Relaxed structures from a DFT study of these cases:
- bis(ethylcyclopentadienyl)ruthenium adsorbed on a full inhibitor layer of (dimethylamino)trimethylsilane (bound by SiMe3(NMe2) → SiC5H14N* + ½ H2; 2.0 per nm²) on bare Mo(110)
- the reaction Ru(EtCp)2 → C14H17Ru* + H* (by C-H scission; Ru(EtCp)2 = bis(ethylcyclopentadienyl)ruthenium) at a full inhibitor layer of (dimethylamino)trimethylsilane (bound by SiMe3(NMe2) → SiC5H14N* + ½ H2; 2.0 per nm²) on bare Mo(110)
- the reaction [C5H14NSi]* + Ru(EtCp)2 → EtCp* + [C5H14NSi]Ru(EtCp)* (Ru(EtCp)2 = bis(ethylcyclopentadienyl)ruthenium) at a full inhibitor layer of (dimethylamino)trimethylsilane (bound by SiMe3(NMe2) → SiC5H14N* + ½ H2; 2.0 per nm²) on bare Mo(110)
- bis(ethylcyclopentadienyl)ruthenium adsorbed on a full inhibitor layer of (dimethylamino)trimethylsilane (bound by SiMe3(NMe2) → SiC5H14N* + ½ H2; 2.0 per nm²), less one molecule per cell, on bare Mo(110)
- the reaction Ru(EtCp)2 → C14H17Ru* + H* (by C-H scission; Ru(EtCp)2 = bis(ethylcyclopentadienyl)ruthenium) at a full inhibitor layer of (dimethylamino)trimethylsilane (bound by SiMe3(NMe2) → SiC5H14N* + ½ H2; 2.0 per nm²), less one molecule per cell, on bare Mo(110)

They can include metastable forms and reference structures, such as a clean host or a free molecule. Learned potentials proposed many of the starting structures, and made any amorphous part.

A slab (C29H60Mo88N3RuSi3), relaxed in r2SCAN+rVV10 with the first 44 atoms held:
184
Lattice="12.9631 0 0 -6.1003 11.8623 0 0 0 30" pbc="T T F"
Mo 6.482 0 6
Mo 9.15 0.539 6
Mo 11.819 1.078 6
Mo 1.525 1.618 6
Mo 4.194 2.157 6
Mo 6.863 2.696 6
Mo 9.532 3.235 6
Mo -0.762 3.774 6
Mo 1.906 4.314 6
Mo 4.575 4.853 6
Mo 7.244 5.392 6
Mo -3.05 5.931 6
Mo -0.381 6.47 6
Mo 2.288 7.01 6
Mo 4.957 7.549 6
Mo 7.625 8.088 6
Mo -2.669 8.627 6
Mo 0 9.166 6
Mo 2.669 9.706 6
Mo 5.338 10.245 6
Mo -4.957 10.784 6
Mo -2.288 11.323 6
Mo 0 0 8.223
Mo 2.669 0.539 8.223
Mo 5.338 1.078 8.223
Mo 8.007 1.618 8.223
Mo 10.676 2.157 8.223
Mo 0.381 2.696 8.223
Mo 3.05 3.235 8.223
Mo 5.719 3.774 8.223
Mo 8.388 4.314 8.223
Mo -1.906 4.853 8.223
Mo 0.763 5.392 8.223
Mo 3.431 5.931 8.223
Mo 6.1 6.47 8.223
Mo 8.769 7.01 8.223
Mo -1.525 7.549 8.223
Mo 1.144 8.088 8.223
Mo 3.813 8.627 8.223
Mo 6.482 9.166 8.223
Mo -3.813 9.706 8.223
Mo -1.144 10.245 8.223
Mo 1.525 10.784 8.223
Mo 4.194 11.323 8.223
Mo -0.757 3.757 10.428
Mo 4.568 4.841 10.448
Mo 4.96 7.545 10.449
Mo 7.607 8.103 10.439
Mo 6.475 0.003 10.45
Mo 9.147 0.531 10.466
Mo 11.82 1.083 10.454
Mo 1.532 1.623 10.468
Mo 4.192 2.136 10.462
Mo 6.879 2.705 10.472
Mo 9.539 3.244 10.463
Mo 1.895 4.306 10.462
Mo 7.243 5.398 10.467
Mo 9.906 5.913 10.469
Mo -0.387 6.456 10.477
Mo 2.294 7.029 10.459
Mo -2.674 8.618 10.469
Mo 0 9.176 10.46
Mo 2.673 9.714 10.471
Mo 5.335 10.229 10.464
Mo -4.945 10.799 10.468
Mo -2.282 11.317 10.451
Mo 12.948 0.019 12.579
Mo 5.338 1.067 12.594
Mo 8.014 1.635 12.565
Mo 10.707 2.217 12.577
Mo 3.022 3.286 12.617
Mo 5.684 3.776 12.574
Mo -1.97 4.893 12.627
Mo 0.778 5.41 12.579
Mo 3.448 5.944 12.57
Mo 6.128 6.441 12.563
Mo 8.758 6.991 12.585
Mo -1.484 7.57 12.638
Mo 1.152 8.088 12.592
Mo 6.495 9.166 12.576
Mo -3.798 9.706 12.581
Mo -1.114 10.216 12.565
Mo 4.174 11.386 12.61
Mo 2.67 0.515 12.692
Mo 0.404 2.683 12.663
Mo 3.831 8.585 12.702
Mo 1.563 10.745 12.672
Mo 8.335 4.243 12.77
C -2.635 6.395 14.345
H -3.595 7.026 14.504
C 1.546 3.179 14.578
C 2.737 11.225 14.581
H 2.648 3.461 14.657
H 3.815 11.575 14.669
H -1.879 7.088 14.805
H 4.905 0.357 15.008
H 6.085 8.404 15.023
H 8.309 0.195 15.072
H 12.488 0.252 15.118
N 2.797 0.554 15.082
H 1.086 4.054 15.067
N 3.976 8.584 15.11
N 8.38 4.304 15.184
H 0.963 7.976 15.189
H 5.493 10.067 15.242
H 4.328 2.027 15.255
H -1.516 3.188 15.344
H 6.283 4.509 15.319
H 4.572 6.57 15.304
H -2.689 10.407 15.278
H -4.448 10.636 15.256
H 9.185 2.349 15.355
H 7.414 2.448 15.417
H 7.169 6.037 15.374
H 2.823 6.816 15.35
C 4.146 0.983 15.516
C 5.323 9.028 15.526
H 0.26 9.519 15.617
C -3.506 11.053 15.622
Si 1.531 1.698 15.708
C 8.345 2.932 15.737
C 7.182 4.998 15.712
Si 9.922 5.144 15.667
C 3.779 7.231 15.673
Si 2.708 9.742 15.691
C 1.081 8.839 15.858
C -0.039 0.724 16.007
C -1.718 3.92 16.129
H -0.792 4.48 16.289
H 12.162 1.394 16.411
H 4.278 0.84 16.596
H 5.465 8.919 16.61
H -3.501 11.052 16.72
H 8.376 2.943 16.837
H 7.154 4.966 16.809
H 3.821 7.247 16.773
H -5.947 11.811 16.755
H 0.946 8.485 16.885
H -1.534 8.578 17.017
H 10.994 3.411 17.065
H 8.864 6.908 17.105
C 9.552 6.074 17.26
C 2.057 2.228 17.44
H 2.938 2.874 17.433
H 1.188 5.461 17.41
C 3.197 10.27 17.436
H 4.065 10.935 17.436
H -0.051 10.77 17.543
H -0.152 6.6 17.603
H -2.481 6.481 17.667
C -1.706 9.283 17.816
H 1.239 2.794 17.896
H 2.364 10.813 17.894
H 9.127 5.42 18.028
H 2.264 1.372 18.091
C 0.56 5.973 18.143
H 3.419 9.422 18.091
C -0.926 10.448 18.087
H 2.027 7.506 18.511
H -0.007 5.21 18.683
C -2.786 9.257 18.75
H -3.558 8.506 18.807
H 4.726 1.4 19.037
C 1.409 6.812 19.087
C -1.517 11.153 19.183
H 2.111 6.155 19.616
C -2.67 10.407 19.589
C 5.054 0.606 19.721
H 6.148 0.62 19.699
Ru -0.902 9.147 19.836
C 0.642 7.594 20.106
H 1.968 9.365 20.419
H -3.337 10.665 20.397
H -1.145 6.323 20.572
C 1.08 8.82 20.702
C -0.561 7.207 20.779
C 4.553 0.922 21.123
H 3.466 1.027 21.138
H 4.978 1.859 21.487
C 0.167 9.177 21.737
H 4.823 0.127 21.819
C -0.852 8.179 21.785
H 0.241 10.041 22.379
H -1.688 8.156 22.466

A slab (C29H60Mo88N3RuSi3), relaxed in r2SCAN+rVV10 with the first 44 atoms held:
184
Lattice="12.9631 0 0 -6.1003 11.8623 0 0 0 30" pbc="T T F"
Mo 6.482 0 6
Mo 9.15 0.539 6
Mo 11.819 1.078 6
Mo 1.525 1.618 6
Mo 4.194 2.157 6
Mo 6.863 2.696 6
Mo 9.532 3.235 6
Mo -0.762 3.774 6
Mo 1.906 4.314 6
Mo 4.575 4.853 6
Mo 7.244 5.392 6
Mo -3.05 5.931 6
Mo -0.381 6.47 6
Mo 2.288 7.01 6
Mo 4.957 7.549 6
Mo 7.625 8.088 6
Mo -2.669 8.627 6
Mo 0 9.166 6
Mo 2.669 9.706 6
Mo 5.338 10.245 6
Mo -4.957 10.784 6
Mo -2.288 11.323 6
Mo 0 0 8.223
Mo 2.669 0.539 8.223
Mo 5.338 1.078 8.223
Mo 8.007 1.618 8.223
Mo 10.676 2.157 8.223
Mo 0.381 2.696 8.223
Mo 3.05 3.235 8.223
Mo 5.719 3.774 8.223
Mo 8.388 4.314 8.223
Mo -1.906 4.853 8.223
Mo 0.763 5.392 8.223
Mo 3.431 5.931 8.223
Mo 6.1 6.47 8.223
Mo 8.769 7.01 8.223
Mo -1.525 7.549 8.223
Mo 1.144 8.088 8.223
Mo 3.813 8.627 8.223
Mo 6.482 9.166 8.223
Mo -3.813 9.706 8.223
Mo -1.144 10.245 8.223
Mo 1.525 10.784 8.223
Mo 4.194 11.323 8.223
Mo -0.758 3.757 10.427
Mo 4.57 4.841 10.448
Mo 4.96 7.546 10.446
Mo 7.608 8.103 10.438
Mo 6.474 0.002 10.452
Mo 9.146 0.531 10.467
Mo 11.819 1.081 10.453
Mo 1.531 1.622 10.467
Mo 4.191 2.135 10.461
Mo 6.879 2.706 10.472
Mo 9.541 3.244 10.464
Mo 1.895 4.307 10.461
Mo 7.243 5.397 10.468
Mo 9.906 5.914 10.471
Mo -0.387 6.457 10.478
Mo 2.295 7.029 10.459
Mo -2.673 8.619 10.468
Mo 0.001 9.176 10.46
Mo 2.672 9.714 10.469
Mo 5.333 10.228 10.465
Mo -4.945 10.799 10.471
Mo -2.282 11.317 10.452
Mo 12.948 0.024 12.581
Mo 5.335 1.07 12.594
Mo 8.012 1.639 12.563
Mo 10.703 2.218 12.577
Mo 3.022 3.287 12.611
Mo 5.683 3.779 12.575
Mo -1.972 4.894 12.63
Mo 0.776 5.409 12.579
Mo 3.454 5.946 12.57
Mo 6.129 6.443 12.562
Mo 8.756 6.992 12.584
Mo -1.486 7.573 12.637
Mo 1.153 8.088 12.593
Mo 6.494 9.168 12.575
Mo -3.798 9.71 12.581
Mo -1.117 10.219 12.568
Mo 4.168 11.385 12.606
Mo 2.67 0.519 12.697
Mo 0.393 2.684 12.656
Mo 3.831 8.582 12.7
Mo 1.564 10.744 12.675
Mo 8.339 4.242 12.775
C -2.64 6.409 14.341
H -3.601 7.041 14.497
C 1.524 3.209 14.556
H 2.627 3.485 14.642
C 2.736 11.219 14.582
H 3.812 11.573 14.67
H -1.883 7.109 14.794
H 4.897 0.419 15.042
H 1.066 4.084 15.048
H 6.103 8.42 15.005
H 12.611 0.093 15.08
H 8.307 0.184 15.08
N 2.787 0.592 15.087
N 3.992 8.58 15.1
H 4.298 2.086 15.242
N 8.404 4.298 15.197
H 1.003 7.933 15.173
H 5.493 10.075 15.241
H 6.302 4.453 15.329
H 4.612 6.574 15.302
H 2.86 6.795 15.332
H -2.67 10.459 15.322
H -4.431 10.657 15.277
H 7.487 2.416 15.424
H 9.26 2.363 15.357
H -1.438 3.293 15.37
H 7.152 6 15.405
C 4.125 1.047 15.527
C 5.336 9.032 15.514
H 0.268 9.462 15.595
C -3.501 11.095 15.647
Si 1.495 1.723 15.682
C 8.406 2.923 15.743
C 7.188 4.958 15.73
Si 9.923 5.178 15.681
C 3.807 7.224 15.662
Si 2.715 9.727 15.682
C 1.101 8.801 15.842
C -0.058 0.71 15.938
H 12.058 1.362 16.155
C -1.683 4.001 16.163
H -0.786 4.599 16.35
H 4.244 0.932 16.612
H 5.482 8.914 16.597
H -3.509 11.113 16.745
H 0.089 0.045 16.797
H 8.438 2.93 16.844
H 7.159 4.912 16.827
H 3.839 7.243 16.763
H 0.968 8.445 16.869
H 11.035 3.466 17.086
H 8.833 6.955 17.092
H -1.501 8.592 17.063
C 9.526 6.126 17.258
C 1.968 2.263 17.425
H 2.831 2.933 17.439
C 3.203 10.249 17.429
H -0.037 10.823 17.376
H 4.036 10.957 17.427
H 1.15 5.453 17.615
H -2.51 6.543 17.663
H -0.14 6.656 17.775
C -1.648 9.34 17.827
H 1.123 2.808 17.86
H 2.349 10.737 17.909
H 9.104 5.478 18.032
C -0.878 10.531 17.985
H 6.772 1.08 18.141
H 2.179 1.413 18.081
H 3.481 9.401 18.062
C 0.572 6.043 18.331
H 2.105 7.543 18.514
C -2.683 9.354 18.81
H -3.44 8.598 18.943
H 4.489 1.542 19.041
H 0.002 5.347 18.95
C -1.427 11.292 19.065
C 6.582 1.084 19.218
C 1.491 6.92 19.17
C 5.12 0.783 19.522
H 6.865 2.067 19.597
C -2.545 10.554 19.571
H 7.233 0.335 19.674
H 2.194 6.281 19.72
Ru -0.747 9.348 19.817
C 0.798 7.809 20.153
H 2.157 9.581 20.211
H -3.18 10.863 20.389
H 4.933 0.873 20.596
C 1.28 9.082 20.595
H -0.964 6.613 20.853
C -0.365 7.508 20.931
C 0.431 9.557 21.639
C -0.591 8.581 21.846
H 0.548 10.479 22.186
H -1.384 8.637 22.574

A slab (C15H42Mo88N3Si3), relaxed in r2SCAN+rVV10 with the first 44 atoms held:
151
Lattice="12.9631 0 0 -6.1003 11.8623 0 0 0 25" pbc="T T F"
Mo 6.482 0 6
Mo 9.15 0.539 6
Mo 11.819 1.078 6
Mo 1.525 1.618 6
Mo 4.194 2.157 6
Mo 6.863 2.696 6
Mo 9.532 3.235 6
Mo -0.762 3.774 6
Mo 1.906 4.314 6
Mo 4.575 4.853 6
Mo 7.244 5.392 6
Mo -3.05 5.931 6
Mo -0.381 6.47 6
Mo 2.288 7.01 6
Mo 4.957 7.549 6
Mo 7.625 8.088 6
Mo -2.669 8.627 6
Mo 0 9.166 6
Mo 2.669 9.706 6
Mo 5.338 10.245 6
Mo -4.957 10.784 6
Mo -2.288 11.323 6
Mo 0 0 8.223
Mo 2.669 0.539 8.223
Mo 5.338 1.078 8.223
Mo 8.007 1.618 8.223
Mo 10.676 2.157 8.223
Mo 0.381 2.696 8.223
Mo 3.05 3.235 8.223
Mo 5.719 3.774 8.223
Mo 8.388 4.314 8.223
Mo -1.906 4.853 8.223
Mo 0.763 5.392 8.223
Mo 3.431 5.931 8.223
Mo 6.1 6.47 8.223
Mo 8.769 7.01 8.223
Mo -1.525 7.549 8.223
Mo 1.144 8.088 8.223
Mo 3.813 8.627 8.223
Mo 6.482 9.166 8.223
Mo -3.813 9.706 8.223
Mo -1.144 10.245 8.223
Mo 1.525 10.784 8.223
Mo 4.194 11.323 8.223
Mo -0.758 3.756 10.428
Mo 4.959 7.546 10.447
Mo 7.606 8.101 10.437
Mo 6.476 0.002 10.455
Mo 9.148 0.533 10.466
Mo 11.821 1.082 10.453
Mo 1.531 1.621 10.468
Mo 4.192 2.135 10.463
Mo 6.88 2.706 10.474
Mo 9.54 3.244 10.466
Mo 1.895 4.306 10.462
Mo 4.57 4.842 10.45
Mo 7.242 5.397 10.47
Mo 9.906 5.913 10.47
Mo -0.386 6.455 10.476
Mo 2.298 7.029 10.456
Mo -2.674 8.618 10.464
Mo 0 9.176 10.454
Mo 2.674 9.714 10.468
Mo 5.332 10.225 10.464
Mo -4.946 10.798 10.47
Mo -2.284 11.318 10.451
Mo 12.95 0.02 12.582
Mo 5.335 1.074 12.593
Mo 8.019 1.639 12.571
Mo 10.709 2.222 12.58
Mo 3.023 3.285 12.613
Mo 5.685 3.781 12.578
Mo -1.97 4.894 12.63
Mo 0.775 5.414 12.575
Mo 3.45 5.952 12.569
Mo 6.123 6.446 12.57
Mo 8.753 6.992 12.579
Mo -1.479 7.579 12.632
Mo 1.151 8.096 12.581
Mo 6.488 9.164 12.574
Mo -3.799 9.706 12.576
Mo -1.119 10.216 12.567
Mo 4.172 11.384 12.602
Mo 2.673 0.509 12.697
Mo 0.399 2.681 12.663
Mo 3.811 8.593 12.716
Mo 1.557 10.742 12.671
Mo 8.34 4.242 12.779
C -2.631 6.429 14.322
H -3.593 7.065 14.476
C 1.549 3.175 14.566
H 2.647 3.471 14.646
C 2.719 11.299 14.556
H 3.81 11.625 14.632
H -1.876 7.134 14.769
H 8.324 0.292 15.04
H 4.926 0.379 15.015
H 12.62 0.102 15.115
N 2.818 0.554 15.107
H 1.081 4.042 15.059
H 5.996 8.325 15.05
N 3.904 8.634 15.134
N 8.425 4.327 15.21
H 4.335 2.044 15.251
H 6.322 4.444 15.35
H 4.381 6.588 15.334
H 0.677 8.406 15.289
H 5.509 10.021 15.263
H -2.648 10.414 15.312
H -4.407 10.625 15.314
H 7.539 2.432 15.439
H 9.312 2.406 15.383
H -1.383 3.379 15.426
H 7.142 6.008 15.402
H 2.648 6.939 15.371
C 4.164 1.001 15.523
C 5.277 8.995 15.55
Si 1.537 1.699 15.702
C 7.2 4.971 15.74
Si 9.931 5.232 15.688
C 3.626 7.295 15.699
Si 2.704 9.863 15.733
C -3.466 11.056 15.662
C 8.448 2.954 15.762
C -0.03 0.712 15.971
C 1.069 9.034 16.094
H 12.105 1.388 16.189
C -1.66 4.086 16.209
H 0.321 9.812 16.275
H -0.78 4.706 16.412
H 4.308 0.877 16.606
H 5.409 8.885 16.635
H 0.102 0.048 16.832
H 7.177 4.939 16.837
H 3.666 7.311 16.799
H -3.452 11.07 16.763
H 8.473 2.964 16.862
H 8.773 7.019 17.027
H 1.152 8.428 17.002
H 11.051 3.55 17.129
C 9.525 6.25 17.217
H 4.22 11.069 17.338
C 2.03 2.265 17.429
H 2.913 2.908 17.423
C 3.308 10.472 17.413
H -2.524 6.757 17.54
H 1.205 2.849 17.848
H 2.532 11.111 17.845
H 2.217 1.434 18.115
H 9.18 5.636 18.054
H 3.488 9.661 18.125

A slab (C29H60Mo88N3RuSi3), relaxed in r2SCAN+rVV10 with the first 44 atoms held:
184
Lattice="12.9631 0 0 -6.1003 11.8623 0 0 0 30" pbc="T T F"
Mo 6.482 0 6
Mo 9.15 0.539 6
Mo 11.819 1.078 6
Mo 1.525 1.618 6
Mo 4.194 2.157 6
Mo 6.863 2.696 6
Mo 9.532 3.235 6
Mo -0.762 3.774 6
Mo 1.906 4.314 6
Mo 4.575 4.853 6
Mo 7.244 5.392 6
Mo -3.05 5.931 6
Mo -0.381 6.47 6
Mo 2.288 7.01 6
Mo 4.957 7.549 6
Mo 7.625 8.088 6
Mo -2.669 8.627 6
Mo 0 9.166 6
Mo 2.669 9.706 6
Mo 5.338 10.245 6
Mo -4.957 10.784 6
Mo -2.288 11.323 6
Mo 0 0 8.223
Mo 2.669 0.539 8.223
Mo 5.338 1.078 8.223
Mo 8.007 1.618 8.223
Mo 10.676 2.157 8.223
Mo 0.381 2.696 8.223
Mo 3.05 3.235 8.223
Mo 5.719 3.774 8.223
Mo 8.388 4.314 8.223
Mo -1.906 4.853 8.223
Mo 0.763 5.392 8.223
Mo 3.431 5.931 8.223
Mo 6.1 6.47 8.223
Mo 8.769 7.01 8.223
Mo -1.525 7.549 8.223
Mo 1.144 8.088 8.223
Mo 3.813 8.627 8.223
Mo 6.482 9.166 8.223
Mo -3.813 9.706 8.223
Mo -1.144 10.245 8.223
Mo 1.525 10.784 8.223
Mo 4.194 11.323 8.223
Mo -0.75 3.757 10.426
Mo 4.59 4.866 10.441
Mo 7.264 5.383 10.428
Mo -3.042 5.939 10.449
Mo -0.025 9.173 10.427
Mo 2.645 9.717 10.433
Mo -2.292 11.308 10.438
Mo 6.502 0.033 10.473
Mo 9.158 0.545 10.46
Mo 11.834 1.08 10.46
Mo 1.538 1.612 10.467
Mo 4.19 2.144 10.46
Mo 6.858 2.686 10.452
Mo 9.536 3.206 10.465
Mo 1.907 4.316 10.453
Mo -0.374 6.48 10.472
Mo 2.297 7.03 10.463
Mo 4.96 7.563 10.502
Mo 7.604 8.079 10.471
Mo -2.681 8.616 10.474
Mo 5.311 10.236 10.471
Mo -4.952 10.79 10.479
Mo 8.378 4.299 12.526
Mo 0.781 5.334 12.544
Mo -0.001 0.025 12.554
Mo 5.278 1.023 12.557
Mo 10.706 2.23 12.557
Mo 3.032 3.284 12.56
Mo 5.776 3.751 12.619
Mo -1.928 4.89 12.605
Mo 3.484 5.962 12.641
Mo 8.821 6.951 12.62
Mo 1.175 8.084 12.642
Mo -3.785 9.726 12.563
Mo -1.14 10.224 12.579
Mo 1.502 10.804 12.557
Mo 4.152 11.347 12.574
Mo 0.402 2.67 12.669
Mo 6.167 6.409 12.693
Mo -1.49 7.548 12.664
Mo 3.746 8.703 12.701
Mo 6.491 9.15 12.728
Mo 2.66 0.544 12.766
Mo 7.984 1.613 12.872
C 6.148 2.145 14.337
H 5.288 1.437 14.517
C 1.549 3.396 14.479
H 2.688 3.532 14.547
C -2.415 6.524 14.462
H 1.074 7.527 14.546
Ru 5.09 7.56 14.483
H 7.376 9.321 14.506
H 5.672 3.158 14.574
H -2.286 5.406 14.62
H 2.82 5.695 14.676
H 9.444 6.692 14.658
C 2.173 7.869 14.661
H 10.449 0.319 14.895
H 10.657 2.786 14.946
H 1.183 4.349 14.905
C 3.116 6.738 14.934
H -5.371 11.279 15.124
N 8.863 1.663 15.185
C 6.605 8.885 15.235
H -0.5 9.176 15.232
H -3.818 10.419 15.19
N 2.423 0.662 15.267
H 9.204 3.734 15.265
H 2.824 11.416 15.375
C 9.557 0.422 15.538
H 12.139 1.179 15.516
C 9.714 2.805 15.52
H -1.757 11.709 15.535
C -4.386 11.275 15.581
Si 7.206 1.835 15.823
Si 1.457 2.103 15.817
H 7.813 7.062 15.783
C 2.326 8.736 15.82
H 5.415 10.701 15.814
H 1.79 9.665 15.949
C 3.695 0.588 16.004
H 4.197 1.552 16.006
H 0.701 6.143 16.036
Si -1.641 7.138 16.091
C 7.182 7.871 16.113
C -1.09 8.918 16.117
H -1.968 9.566 16.139
C 5.937 9.815 16.136
H 0.447 11.312 16.101
C 3.756 6.953 16.217
C -0.239 1.57 16.345
H 7.152 4.251 16.44
H -0.535 4.933 16.408
H 4.293 4.931 16.527
H 9.909 0.435 16.58
H 9.979 2.808 16.587
C -0.238 5.976 16.564
H 9.344 5.227 16.678
C 3.225 8.205 16.704
H -4.507 11.126 16.665
C 6.777 0.284 16.766
H -0.754 2.443 16.752
H 3.522 0.295 17.049
C 7.077 3.3 16.973
H -0.482 9.125 17.003
H -0.189 0.812 17.131
C 4.355 5.876 17.08
H 5.419 6.06 17.244
H 3.229 3.162 17.285
H 5.907 0.456 17.401
C 2.218 2.77 17.397
H 6.087 3.273 17.442
N -2.838 7.04 17.351
C 6.862 8.189 17.42
C 6.1 9.395 17.438
H 1.501 11.848 17.418
C 9.505 5.764 17.612
H -0.035 6.109 17.632
H 3.514 8.662 17.64
H 1.588 3.598 17.736
H 7.819 3.29 17.775
H 8.524 5.899 18.083
H 2.228 2.021 18.194
H 10.103 5.115 18.277
H 2.586 5.648 18.332
H 7.106 7.6 18.295
H -2.376 8.84 18.334
C 3.666 5.761 18.44
H 4.914 10.887 18.381
C -2.715 7.829 18.559
C 5.581 10.067 18.668
H 4.046 4.906 19.004
H 3.848 6.658 19.036
H -3.692 7.915 19.047
H -5.661 11.345 19.024
H -2.017 7.388 19.292
H 4.974 9.368 19.259
C 6.705 10.603 19.559
H 7.378 9.797 19.857
H 6.311 11.071 20.464

A slab (C29H60Mo88N3RuSi3), relaxed in r2SCAN+rVV10 with the first 44 atoms held:
184
Lattice="12.9631 0 0 -6.1003 11.8623 0 0 0 30" pbc="T T F"
Mo 6.482 0 6
Mo 9.15 0.539 6
Mo 11.819 1.078 6
Mo 1.525 1.618 6
Mo 4.194 2.157 6
Mo 6.863 2.696 6
Mo 9.532 3.235 6
Mo -0.762 3.774 6
Mo 1.906 4.314 6
Mo 4.575 4.853 6
Mo 7.244 5.392 6
Mo -3.05 5.931 6
Mo -0.381 6.47 6
Mo 2.288 7.01 6
Mo 4.957 7.549 6
Mo 7.625 8.088 6
Mo -2.669 8.627 6
Mo 0 9.166 6
Mo 2.669 9.706 6
Mo 5.338 10.245 6
Mo -4.957 10.784 6
Mo -2.288 11.323 6
Mo 0 0 8.223
Mo 2.669 0.539 8.223
Mo 5.338 1.078 8.223
Mo 8.007 1.618 8.223
Mo 10.676 2.157 8.223
Mo 0.381 2.696 8.223
Mo 3.05 3.235 8.223
Mo 5.719 3.774 8.223
Mo 8.388 4.314 8.223
Mo -1.906 4.853 8.223
Mo 0.763 5.392 8.223
Mo 3.431 5.931 8.223
Mo 6.1 6.47 8.223
Mo 8.769 7.01 8.223
Mo -1.525 7.549 8.223
Mo 1.144 8.088 8.223
Mo 3.813 8.627 8.223
Mo 6.482 9.166 8.223
Mo -3.813 9.706 8.223
Mo -1.144 10.245 8.223
Mo 1.525 10.784 8.223
Mo 4.194 11.323 8.223
Mo 11.824 1.096 10.447
Mo -0.773 3.772 10.449
Mo 1.906 4.289 10.435
Mo 4.57 4.852 10.444
Mo 7.634 8.091 10.44
Mo -2.686 8.636 10.429
Mo -2.282 11.312 10.441
Mo 6.499 0.025 10.479
Mo 9.144 0.545 10.478
Mo 1.525 1.622 10.461
Mo 4.191 2.125 10.47
Mo 6.844 2.71 10.452
Mo 9.523 3.23 10.495
Mo 7.239 5.394 10.456
Mo -3.043 5.934 10.471
Mo -0.392 6.458 10.459
Mo 2.308 7.028 10.477
Mo 4.957 7.546 10.456
Mo -0.004 9.166 10.467
Mo 2.675 9.717 10.469
Mo 5.315 10.219 10.477
Mo -4.951 10.799 10.454
Mo 0.705 5.407 12.542
Mo 6.121 6.477 12.535
Mo -0.006 0.01 12.565
Mo 5.333 1.059 12.579
Mo 10.7 2.173 12.587
Mo 3.025 3.262 12.589
Mo 5.706 3.783 12.597
Mo 8.398 4.31 12.581
Mo 3.437 5.913 12.564
Mo 8.8 7.018 12.576
Mo -1.496 7.517 12.62
Mo 1.155 8.106 12.612
Mo 6.528 9.182 12.568
Mo -3.789 9.679 12.579
Mo -1.102 10.218 12.567
Mo 1.54 10.723 12.64
Mo 4.251 11.36 12.594
Mo 2.658 0.487 12.677
Mo 0.426 2.672 12.674
Mo -1.965 4.826 12.762
Mo 3.834 8.609 12.835
Mo 7.986 1.611 12.883
H 6.301 2.271 13.693
C 0.035 6.979 14.325
C 3.229 10.35 14.363
H 0.604 5.992 14.486
C 1.676 3.056 14.561
H 2.815 3.067 14.62
H 2.177 10.697 14.595
H 3.834 11.265 14.645
H 0.765 7.739 14.707
H 4.009 5.645 14.785
H 6.054 6.728 14.869
H -3.101 10.182 15.02
N 2.62 0.373 15.088
C 8.101 1.255 15.103
H 1.437 3.997 15.069
H -1.441 11.768 15.081
H 12.405 0.11 15.152
H -1.375 3.101 15.159
H 9.059 4.259 15.23
N -1.967 5.129 15.187
H 9.084 6.026 15.238
H 2.487 6.483 15.238
N 4.206 7.712 15.157
H 6.192 8.464 15.213
H -4.82 10.589 15.204
H 4.333 1.625 15.305
C 3.554 6.431 15.429
H 9.934 2.422 15.515
C 5.631 7.56 15.459
H -3.183 8.139 15.471
C -3.811 10.865 15.508
C 3.99 0.626 15.569
H 4.937 3.599 15.598
C 9.588 5.135 15.614
Si 1.446 1.603 15.696
Si -1.168 6.66 15.707
C -1.282 3.975 15.805
H 7.07 5.168 15.796
Si 3.484 9.212 15.806
H 0.353 11.759 15.795
C 9.172 1.775 15.902
H -0.219 4.17 15.905
C 7.337 0.462 16.047
C -0.172 0.717 15.979
C -2.396 7.964 16.204
H 1.027 9.287 16.187
H 11.995 1.41 16.253
H -1.851 8.903 16.34
C 5.553 3.699 16.484
H 3.727 6.086 16.459
H 5.796 7.301 16.515
C 6.691 4.547 16.592
H -3.7 10.733 16.596
H 4.067 0.491 16.656
H 9.514 5.104 16.71
H 1.694 7.74 16.718
C 1.881 8.809 16.672
H 5.659 10.099 16.665
H -0.016 0.06 16.841
H -1.69 3.756 16.801
Ru 7.314 2.461 16.868
C 4.665 9.913 17.069
C 9.105 1.304 17.247
H -2.843 7.695 17.168
H 0.635 5.744 17.273
C -0.308 6.291 17.349
C 7.951 0.467 17.355
C 1.897 2.157 17.44
H 4.273 10.866 17.433
H 2.709 2.885 17.457
C 5.401 3.016 17.731
H 1.926 9.164 17.701
H -0.251 10.498 17.816
H 1.015 2.644 17.871
C 7.235 4.399 17.903
H -0.112 7.229 17.872
H 4.764 9.233 17.921
H 9.807 1.524 18.043
H 4.636 2.3 17.984
H -0.977 5.705 17.987
H 2.156 1.328 18.106
H 8.092 4.92 18.3
H 5.415 0.183 18.54
C 6.44 3.447 18.617
C -0.025 11.182 18.637
C 1.431 11.624 18.61
H 2.082 10.756 18.775
H 7.727 0.426 19.457
H -0.262 10.67 19.571
H 8.688 2.568 19.987
C 6.579 3.046 20.052
H 6.211 2.022 20.169
C 7.999 3.158 20.594
H 8.347 4.192 20.581
H 5.912 3.673 20.658
H 8.053 2.805 21.625
